Relaxed structures from a DFT study of anatase TiO2 with 2 La for Ti and 2 Cl for O in 8 formula units; lowest arrangement found, stress-free

They can include metastable forms, forms that only their symmetry keeps from distorting, and reference structures, such as a clean host or a free molecule. Many lattices were held, and may come from another functional. Learned potentials proposed many of the starting structures, and made any amorphous part.

A crystal, started in the anatase structure (2 Cl, 2 La, 14 O and 6 Ti atoms), loosely relaxed in PBEsol with the lattice free:
24
Lattice="4.0885 3.6192 -0.4217 4.309 -3.8429 -0.3346 0.943 0.1069 -10.9725" pbc="T T T"
O 5.474 2.183 -10.962
O 6.082 -2.365 -10.477
O 7.878 0.071 -9.753
O 4.631 -0.355 -9.535
Ti 4.813 -2.081 -9.009
La 3.882 1.694 -8.833
O 6.048 -2.124 -7.671
Cl 2.612 -1.366 -7.693
Cl 4.375 1.47 -6.087
Ti 6.189 -1.97 -5.692
O 4.451 -1.771 -5.507
O 6.74 -0.146 -5.467
Ti 2.665 -1.816 -5.19
O 2.215 0.007 -4.938
O 6.598 -1.924 -3.698
O 2.668 -1.882 -3.351
Ti 7.152 -0.157 -3.446
Ti 2.685 0.075 -2.903
O 4.432 0.093 -2.784
O 0.506 -0.141 -2.511
O 7.15 0.094 -1.6
O 2.462 0.049 -1.026
Ti 0.63 -0.062 -0.487
La 4.997 -0.123 -0.538

A crystal, started in the anatase structure (LaTi3O7Cl), relaxed in PBEsol with the lattice free:
{"group": "P-1", "cell": {"a": 5.342, "b": 5.692, "c": 11.284, "alpha": 93.57, "beta": 101.69, "gamma": 90.13}, "sites": [["Cl", "2i", 0.0864, 0.2763, 0.9163], ["La", "2i", 0.4092, 0.9444, 0.1548], ["O", "2i", 0.1286, 0.1627, 0.5585], ["O", "2i", 0.1318, 0.2234, 0.2208], ["O", "2i", 0.2527, 0.8085, 0.6922], ["O", "2i", 0.3161, 0.4013, 0.4301], ["O", "2i", 0.3196, 0.8801, 0.3629], ["O", "2i", 0.3626, 0.7913, 0.9403], ["O", "2i", 0.4056, 0.4031, 0.7549], ["Ti", "2i", 0.0752, 0.109, 0.3892], ["Ti", "2i", 0.174, 0.6301, 0.817], ["Ti", "2i", 0.4588, 0.3565, 0.6003]]}

A crystal, started in the anatase structure (LaTi3O7Cl), relaxed in r2SCAN+rVV10 with the lattice free:
{"group": "P-1", "cell": {"a": 5.455, "b": 5.616, "c": 11.119, "alpha": 85.84, "beta": 77.62, "gamma": 89.37}, "sites": [["Cl", "2i", 0.4125, 0.2354, 0.9175], ["La", "2i", 0.1044, 0.5302, 0.1552], ["O", "2i", 0.0623, 0.1085, 0.7666], ["O", "2i", 0.1365, 0.7185, 0.9408], ["O", "2i", 0.1792, 0.6102, 0.3681], ["O", "2i", 0.194, 0.088, 0.4352], ["O", "2i", 0.2444, 0.7306, 0.6808], ["O", "2i", 0.3675, 0.3385, 0.5662], ["O", "2i", 0.3869, 0.2657, 0.2242], ["Ti", "2i", 0.0312, 0.1386, 0.6044], ["Ti", "2i", 0.3142, 0.8899, 0.8163], ["Ti", "2i", 0.4328, 0.3809, 0.3936]]}

A crystal, started in the anatase structure (LaTi3O7Cl), relaxed in LDA with the lattice free:
{"group": "P-1", "cell": {"a": 5.34, "b": 5.586, "c": 11.072, "alpha": 86.27, "beta": 77.88, "gamma": 89.99}, "sites": [["Cl", "2i", 0.4091, 0.2352, 0.9204], ["La", "2i", 0.0995, 0.538, 0.1547], ["O", "2i", 0.0757, 0.1065, 0.763], ["O", "2i", 0.1372, 0.7161, 0.9424], ["O", "2i", 0.182, 0.6134, 0.3646], ["O", "2i", 0.193, 0.0907, 0.4331], ["O", "2i", 0.2412, 0.7148, 0.6879], ["O", "2i", 0.3665, 0.3403, 0.5638], ["O", "2i", 0.3782, 0.2679, 0.2235], ["Ti", "2i", 0.0362, 0.1424, 0.6031], ["Ti", "2i", 0.3196, 0.886, 0.8181], ["Ti", "2i", 0.4313, 0.3836, 0.3905]]}
